Relaxed surfaces of Ti9Ta11C16Ge8 (R-3m)

Miller indices refer to the conventional cell with roughly a = 6.2 Å, c = 49.1 Å. A slab's termination, or an adsorbate's site, needn't be the most stable one. Unless it was free, the lattice is the bulk crystal's, which may come from another functional.

A (0001) slab with F added as an adsorbate (16 C, 1 F, 8 Ge, 11 Ta and 9 Ti atoms), relaxed in r2SCAN with the first 24 atoms held:
45
Lattice="6.2561 0 0 -3.128 5.4179 0 0 0 28.8931" pbc="T T F"
Ge 0 0 5.804
Ge -1.363 2.825 6.028
Ge 1.363 2.825 6.028
Ge 0 5.186 6.028
Ti 1.562 0.902 8.171
Ti 4.694 0.902 8.171
Ti 3.128 3.614 8.171
Ti 0 3.612 8.288
C 0 1.79 9.302
C 3.128 1.806 9.262
C -1.578 4.523 9.302
C 1.578 4.523 9.302
Ta 0 0 10.587
Ta 3.128 0.017 10.623
Ta 1.579 2.7 10.623
Ta 4.677 2.7 10.623
C 1.575 0.909 11.929
C 4.682 0.909 11.929
C 0 3.612 11.919
C 3.128 3.6 11.929
Ta 0 1.806 13.197
Ti 3.128 1.806 13.197
Ta -1.564 4.515 13.197
Ta 1.564 4.515 13.197
C 0 0 14.471
C 3.128 0.012 14.465
C 1.574 2.703 14.465
C 4.682 2.703 14.465
Ta 1.578 0.911 15.769
Ta 4.678 0.911 15.769
Ta 0 3.612 15.804
Ta 3.128 3.596 15.769
C 0 1.826 17.092
C 3.128 1.806 17.11
C -1.547 4.505 17.092
C 1.547 4.505 17.092
Ti 0 0 18.097
Ti 3.128 0.02 18.223
Ti 1.582 2.699 18.223
Ti 4.674 2.699 18.223
Ge 0 3.612 20.274
Ge 1.393 0.804 20.358
Ge 4.863 0.804 20.358
Ge 3.128 3.81 20.358
F 0 3.612 22.006

A (0001) slab (16 C, 8 Ge, 11 Ta and 9 Ti atoms), relaxed in r2SCAN with the first 24 atoms held:
44
Lattice="6.2561 0 0 -3.128 5.4179 0 0 0 28.8931" pbc="T T F"
Ge 0 0 5.804
Ge -1.363 2.825 6.028
Ge 1.363 2.825 6.028
Ge 0 5.186 6.028
Ti 1.562 0.902 8.171
Ti 4.694 0.902 8.171
Ti 3.128 3.614 8.171
Ti 0 3.612 8.288
C 0 1.79 9.302
C 3.128 1.806 9.262
C -1.578 4.523 9.302
C 1.578 4.523 9.302
Ta 0 0 10.587
Ta 3.128 0.017 10.623
Ta 1.579 2.7 10.623
Ta 4.677 2.7 10.623
C 1.575 0.909 11.929
C 4.682 0.909 11.929
C 0 3.612 11.919
C 3.128 3.6 11.929
Ta 0 1.806 13.197
Ti 3.128 1.806 13.197
Ta -1.564 4.515 13.197
Ta 1.564 4.515 13.197
C 0 0 14.472
C 3.128 0.013 14.463
C 1.575 2.702 14.463
C 4.681 2.702 14.463
Ta 1.578 0.911 15.769
Ta 4.679 0.911 15.769
Ta 0 3.612 15.802
Ta 3.128 3.596 15.769
C 0 1.823 17.087
C 3.128 1.806 17.124
C -1.549 4.506 17.087
C 1.549 4.506 17.087
Ti 0 0 18.103
Ti -1.561 2.711 18.219
Ti 1.561 2.711 18.219
Ti 0 5.414 18.219
Ge 1.368 0.79 20.355
Ge 4.888 0.79 20.355
Ge 3.128 3.839 20.355
Ge 0 3.612 20.55
